Relaxed surfaces of LuTaPbBaO6 (R3)

Miller indices refer to the conventional cell with roughly a = 5.9 Å, c = 14.5 Å. A slab's termination, or an adsorbate's site, needn't be the most stable one. Unless it was free, the lattice is the bulk crystal's, which may come from another functional.

A (01-12) slab (6 Ba, 6 Lu, 36 O, 6 Pb and 6 Ta atoms), relaxed in r2SCAN with the first 26 atoms held:
60
Lattice="8.3719 0 0 0.0616 8.3717 0 0 0 28.3572" pbc="T T F"
O 3.947 0.015 11.911
Ba 6.331 2.056 11.878
O 8.164 4.201 11.911
Ba 2.175 6.242 11.878
Pb 2.349 1.851 12.086
Pb 6.566 6.036 12.086
O 4.173 2.037 13.696
O 8.39 6.223 13.696
O 1.973 4.132 13.776
O 6.189 8.318 13.776
Lu 8.37 0.002 13.948
O 2.149 0.254 13.92
Lu 4.215 4.187 13.948
O 6.366 4.44 13.92
O 8.214 2.245 14.003
Ta 0.046 4.171 13.965
O 4.059 6.431 14.003
Ta 4.262 8.357 13.965
O 4.225 0.188 15.891
O 0.07 4.374 15.891
O 8.102 0.046 16.097
Ba 2.114 2.087 16.064
O 3.947 4.232 16.097
Ba 6.331 6.273 16.064
Pb 6.504 1.882 16.271
Pb 2.349 6.067 16.271
Pb 2.119 6.25 8.162
O 4.082 6.165 9.386
O 2.057 8.209 9.386
O 2.227 4.322 9.483
O 0.19 6.358 9.491
O 0.023 1.92 9.61
O 6.153 4.179 9.624
Lu 4.243 0 9.831
O 4.175 2.23 9.811
Lu 8.362 4.092 9.816
O 6.498 8.352 9.763
Ta 8.351 0.034 9.855
Ta 4.266 4.15 9.865
O 0.147 0.011 11.68
O 4.224 4.357 11.684
O 8.369 2.096 17.768
O 1.976 8.291 17.806
O 4.227 6.236 17.86
O 6.093 3.97 18.006
O 2.123 4.602 18.044
Ta 0.01 0.021 18.167
O 6.311 0.413 18.151
O 3.744 2.262 18.23
Ta 4.181 4.21 18.249
Lu 8.34 4.27 18.232
O 8.184 6.501 18.175
Lu 4.15 0.011 18.255
O 0.261 0.417 20.015
O 4.06 4.352 20.083
Pb 2.233 1.838 20.234
O 3.494 0.019 20.255
Ba 6.596 2.304 20.258
O 0.05 3.933 20.251
Ba 2.064 6.155 20.26

A (01-12) slab (3 Ba, 3 Lu, 18 O, 3 Pb and 3 Ta atoms), relaxed in r2SCAN with the first 10 atoms held:
30
Lattice="5.898 0 0 0 5.9416 0 0 0 26.469" pbc="T T F"
O 5.836 0.161 12.086
Ba 3.001 0 12.259
O 2.77 2.812 12.292
Pb 0.341 2.971 12.466
O 1.494 4.396 14.076
O 4.355 4.311 14.157
Lu 5.896 0 14.329
O 1.334 1.704 14.301
Ta 2.97 2.971 14.346
O 4.193 1.47 14.383
O 2.925 3.435 8.004
Ba 0.234 2.959 8.108
Pb 3.336 5.608 8.161
O 5.754 5.587 8.181
O 1.622 1.166 9.949
O 4.757 1.61 9.968
Lu 3.055 2.925 10.074
Ta 0.07 5.936 10.093
O 4.171 4.825 10.206
O 1.135 4.267 10.359
Ba 5.893 2.997 16.339
O 2.851 3.017 16.39
O 5.89 5.832 16.499
Pb 2.978 0.329 16.812
Ta 5.881 0.014 18.328
O 4.457 1.484 18.329
O 1.379 1.435 18.414
Lu 2.906 3.123 18.484
O 1.299 4.593 18.633
O 4.404 4.696 18.565

A (01-15) slab (10 Ba, 10 Lu, 60 O, 10 Pb and 10 Ta atoms), relaxed in r2SCAN with the first 32 atoms held:
100
Lattice="10.266 0 0 -3.4388 11.3747 0 0 0 28.4959" pbc="T T F"
Lu -0.001 3.103 12.516
Lu -1.721 8.791 12.516
O 1.845 2.047 12.925
O 0.125 7.734 12.925
O 5.923 5.062 12.973
O 4.204 10.749 12.973
O 0.674 5.088 13.059
O -1.045 10.775 13.059
Pb 7.023 2.123 13.489
Pb 5.304 7.811 13.489
Ta 3.426 1.036 13.797
Ta 1.706 6.723 13.797
O 4.314 2.704 14.216
O 2.595 8.392 14.216
Ba 0.004 0.001 14.434
O 9.244 2.628 14.366
O 3.185 5.602 14.352
Ba -1.715 5.689 14.434
O 7.524 8.316 14.366
O 1.465 11.289 14.352
Lu 5.107 4.647 15.028
Lu 3.387 10.335 15.028
O 6.953 3.591 15.437
O 5.233 9.279 15.437
O 2.484 0.919 15.485
O 0.765 6.606 15.485
O 7.502 0.945 15.571
O 5.782 6.632 15.571
Pb 1.865 3.667 16.001
Pb 0.146 9.355 16.001
Ta 8.534 2.58 16.309
Ta 6.814 8.267 16.309
O 0.657 3.329 7.709
O -1.135 8.905 7.767
O 6.417 2.316 8.245
Pb 5.772 4.386 8.212
Pb 3.7 10.535 8.547
Ta 1.912 3.7 8.946
Ta 0.18 9.327 8.932
O 2.781 5.354 9.002
O 0.963 11.03 8.993
O 1.621 8.165 9.145
O 3.213 2.398 9.23
Ba 8.798 2.597 9.17
O 7.581 5.079 9.343
Ba 6.994 8.389 9.361
O 5.795 11.006 9.358
Lu 5.176 1.6 9.837
Lu 3.378 7.154 10.074
O 5.385 6.401 10.414
O 4.139 9.172 10.36
O 6.889 0.382 10.454
O 0.907 3.567 10.523
O -0.797 9.231 10.528
O 5.653 3.642 10.598
Pb 1.987 0.615 10.996
Pb -0.11 6.166 11.072
Ta 6.795 5.188 11.175
Ta 5.191 10.9 11.24
O 7.859 6.873 11.612
O 9.448 1.185 11.7
O 4.125 1.083 11.817
O 8.412 4.173 11.811
O 6.639 9.737 11.771
O 2.48 6.782 11.883
Ba 3.487 4.138 12.024
Ba 1.808 9.88 11.966
O -2.5 9.924 16.711
O -0.186 1.561 16.791
O 4.012 4.236 16.802
O -1.88 7.27 16.786
Ba 4.994 1.667 16.85
O -1.021 4.292 16.907
Ba 3.393 7.025 16.892
O 2.527 10.008 16.948
Lu 1.577 0.524 17.627
Lu -0.055 6.217 17.596
O 7.496 2.256 17.939
O 2.374 2.483 18.009
O 1.747 5.093 17.974
O 5.931 8.066 18.038
O 0.093 10.769 18.043
O 0.694 8.239 18.157
Ta 1.818 9.861 18.64
Ta 3.349 4.099 18.942
Pb 7.302 4.976 18.973
O 4.902 2.976 19.228
O 4.259 5.787 19.253
Ba -1.809 8.721 19.34
O -1.11 6.033 19.41
O 3.11 8.673 19.401
O -2.735 11.362 19.515
O 2.376 11.349 19.639
Ba 0.099 3.346 19.662
Lu 6.587 1.991 19.803
Lu 4.867 7.71 19.801
O 7.883 3.438 20.503
O 2.395 3.885 20.462
Pb 5.843 10.973 20.685
O 6.243 8.903 20.875
